Relaxed point defects in CdSnCu2S4 (I-42m)

Each is one defect in a periodic cell, named by the atoms that it adds and removes. Nearby atoms may have rearranged, and its site needn't be the most stable one. Unless it was free, the lattice is the bulk crystal's, which may come from another functional.

Sn in place of one Cu atom (Cd6Cu11S24Sn7, charge +2, atomic moments summing to 0.8 μB), loosely relaxed in r2SCAN+rVV10:
48
Lattice="2.7797 -8.339 -5.4125 2.7797 8.339 -5.4125 8.339 -2.7797 5.4125" pbc="T T T"
Cu 5.551 -2.792 -8.117
Cu 8.339 -0.061 -8.068
Sn 5.537 2.766 -8.121
S 4.205 -4.235 -6.962
S 6.886 -1.369 -6.922
S 4.009 1.149 -6.749
Sn 5.646 -5.517 -5.517
Cd 2.845 -2.691 -5.526
Sn 11.039 -0.043 -5.501
Cd 8.359 -2.793 -5.406
Sn 5.616 -0.085 -5.316
Cd 8.417 2.737 -5.302
Sn 5.526 5.643 -5.318
S 4.355 -7.071 -4.086
S 6.91 -4.23 -3.9
S 12.474 -4.223 -3.902
S 4.198 -1.381 -3.859
S 9.762 -1.319 -3.896
S 6.905 1.351 -3.866
S 4.237 4.217 -3.864
Cu 11.049 -2.837 -2.772
Cu 8.322 -5.592 -2.727
Cu 5.664 -2.73 -2.74
Cu 2.782 -0.013 -2.7
Cu 8.35 0.021 -2.693
Cu 5.576 2.781 -2.686
Cu 8.331 5.564 -2.678
Cu 11.07 2.842 -2.642
S 9.683 -9.649 -1.557
S 9.627 -4.14 -1.558
S 4.151 1.409 -1.563
S 6.945 -6.974 -1.548
S 1.469 -1.458 -1.534
S 7.033 -1.407 -1.507
S 9.689 1.439 -1.501
S 7.001 4.125 -1.52
S 4.303 -3.959 -1.371
Cd 11.03 5.482 -0.118
Sn 8.348 -2.78 -0.002
Cd 5.572 0.003 -0.006
Sn 8.322 2.777 0.004
Cd 11.031 0.068 0.124
S 9.518 -6.81 1.351
S 6.996 -4.077 1.544
S 4.161 -1.409 1.549
S 6.989 1.433 1.514
S 9.673 -1.471 1.552
Cu 8.347 0.005 2.661

Sn in place of one Cd atom (Cd5Cu12S24Sn7, charge +2), loosely relaxed in r2SCAN+rVV10:
48
Lattice="2.7797 -8.339 -5.4125 2.7797 8.339 -5.4125 8.339 -2.7797 5.4125" pbc="T T T"
Cu 5.541 -2.753 -8.12
Cu 8.318 0.004 -8.11
Cu 5.56 2.757 -8.115
S 4.192 -4.214 -6.966
S 6.886 -1.335 -6.911
S 4.218 1.334 -6.923
Sn 5.595 -5.512 -5.492
Cd 2.787 -2.764 -5.422
Cd 8.314 -2.786 -5.393
Sn 5.553 0.013 -5.385
Sn 11.064 0.03 -5.354
Cd 2.777 2.767 -5.407
Sn 5.595 5.503 -5.355
S 4.174 -6.935 -3.94
S 6.871 -4.243 -3.88
S 12.498 -4.166 -3.928
S 9.764 -1.361 -3.88
S 4.201 -1.345 -3.888
S 6.914 1.356 -3.893
S 4.194 4.217 -3.878
Cu 8.33 -5.56 -2.706
Cu 5.563 -2.78 -2.707
Cu 11.125 -2.793 -2.699
Cu 2.767 -0.015 -2.704
Cu 8.338 -0.003 -2.701
Cu 5.557 2.776 -2.704
S 9.712 -9.721 -1.478
S 7.004 -7.011 -1.546
S 4.106 -4.115 -1.544
S 9.684 -4.134 -1.541
S 1.407 -1.405 -1.485
S 6.994 -1.442 -1.534
S 4.127 1.414 -1.529
S 9.704 1.435 -1.534
S 6.984 4.136 -1.514
Sn 8.318 2.742 -0.061
Cd 5.552 -5.561 -0.019
Sn 8.342 -2.774 -0.029
Cd 5.586 -0.006 -0.007
S 9.697 -6.987 1.523
S 6.992 -4.121 1.489
S 9.674 -1.45 1.512
S 4.135 -1.419 1.53
S 7.01 1.448 1.525
Cu 8.351 -5.538 2.695
Cu 5.569 -2.778 2.707
Cu 8.322 -0.024 2.696
Sn 8.343 -2.786 5.399

Cd in place of one Cu atom (Cd13Cu23S48Sn12, charge +1), relaxed in r2SCAN+rVV10:
96
Lattice="-8.339 -8.339 -5.4125 8.339 -8.339 -5.4125 5.5593 -5.5593 10.8251" pbc="T T T"
S 1.564 -15.381 -9.445
Cd 0.004 -13.897 -8.121
S 1.487 -12.333 -6.798
Sn -0.027 -11.059 -5.353
Sn 5.559 -11.121 -5.425
Cd 2.776 -8.348 -5.414
Cd 2.849 -13.94 -5.333
S 4.208 -18.002 -3.905
S 1.324 -15.333 -3.884
S -1.319 -12.473 -3.869
S 4.24 -12.436 -3.868
S -4.183 -9.805 -3.897
S 1.351 -9.753 -3.859
S 6.91 -9.778 -3.913
S -1.338 -6.916 -3.889
S 4.216 -6.895 -3.893
Cu 5.5 -8.399 -2.763
Cu 2.766 -16.684 -2.707
Cu 0 -13.914 -2.664
Cu 5.58 -13.884 -2.695
Cu -2.759 -11.133 -2.677
Cu 2.761 -11.137 -2.695
Cu 8.332 -11.129 -2.719
Cu -5.512 -8.406 -2.668
Cu 0.005 -8.325 -2.671
Cu -2.785 -5.582 -2.711
Cu 2.766 -5.566 -2.712
S 4.107 -15.221 -1.551
S 4.14 -20.773 -1.547
S 1.429 -12.56 -1.505
S 7.006 -12.547 -1.51
S -1.432 -9.676 -1.511
S 4.099 -9.699 -1.515
S 9.674 -9.692 -1.526
S -4.126 -7 -1.513
S 1.44 -6.98 -1.505
S -1.449 -4.133 -1.527
S 4.107 -4.139 -1.505
S 6.853 -7.12 -1.392
Cd 5.609 -16.608 -0.082
Sn 2.783 -13.899 0
Sn 8.352 -13.891 -0.001
Cd -5.542 -11.122 -0.001
Cd 0.003 -11.111 0.006
Cd 5.553 -11.122 -0.007
Sn 8.36 -8.401 0.05
Sn -2.769 -8.334 0.002
Sn 2.778 -8.333 0.003
Cd 0.002 -5.543 0.001
Sn 2.772 -2.775 0.006
Cd 5.496 -5.519 0.085
S 4.003 -17.972 1.383
S 1.425 -15.234 1.51
S 7.01 -15.245 1.511
S -1.443 -12.551 1.507
S 4.132 -12.566 1.513
S 9.685 -12.547 1.513
S 1.441 -9.678 1.515
S 6.976 -9.706 1.547
S -1.44 -6.978 1.512
S 1.442 -4.122 1.525
S 4.102 -7.013 1.556
Cu 8.421 -16.623 2.677
Cu -0.017 -13.903 2.682
Cu 5.553 -13.921 2.693
Cu 11.141 -13.877 2.674
Cu 8.316 -11.157 2.71
Cu -2.774 -11.099 2.664
Cu 2.786 -11.125 2.678
Cu 5.542 -8.363 2.729
Cu 0.003 -8.324 2.677
Cu 2.771 -5.557 2.729
Cu 2.718 -16.645 2.763
S 4.211 -15.339 3.889
S 9.814 -15.293 3.893
S 1.356 -12.478 3.854
S 6.889 -12.491 3.899
S -1.336 -9.776 3.862
S 4.202 -9.797 3.9
S 9.743 -9.777 3.865
S 1.335 -6.906 3.897
S 6.889 -6.915 3.897
S 4.217 -4.218 3.897
Sn 0.06 -11.089 5.347
Cd 2.773 -13.887 5.417
Sn 5.555 -11.133 5.412
Sn 11.066 -11.144 5.352
Cd 2.793 -8.326 5.403
Cd 8.331 -8.338 5.416
Sn 5.558 -5.561 5.41
S 1.353 -9.782 6.929
S 6.899 -9.787 6.92
S 4.223 -6.905 6.927
Cu 5.544 -8.367 8.101
S 7.006 -7.029 9.266
Cd 5.522 -5.622 10.734
